Relaxed crystal structures

GdMoO4F (P21/c), relaxed in r2SCAN+U:
{"group": "P2_1/c", "cell": {"a": 5.256, "b": 12.425, "c": 6.74, "beta": 113.05}, "sites": [["Gd", "4e", 0.1387, 0.0527, 0.299], ["Mo", "4e", 0.4215, 0.1429, 0.8697], ["O", "4e", 0.1951, 0.0661, 0.9606], ["O", "4e", 0.2669, 0.6533, 0.4106], ["O", "4e", 0.3078, 0.2256, 0.2925], ["O", "4e", 0.4942, 0.0695, 0.6659], ["F", "4e", 0.0441, 0.5991, 0.9606]]}

CsGdMo2O8 (Pccm), relaxed in r2SCAN+U:
{"group": "Pccm", "cell": {"a": 5.073, "b": 9.623, "c": 8.098}, "sites": [["Cs", "2e", 0, 0, 0.25], ["Gd", "2g", 0, 0.5, 0.25], ["Mo", "4q", 0.4786, 0.3044, 0], ["O", "4q", 0.2537, 0.5668, 0], ["O", "4q", 0.3833, 0.8588, 0], ["O", "8r", 0.2637, 0.313, 0.1733]]}
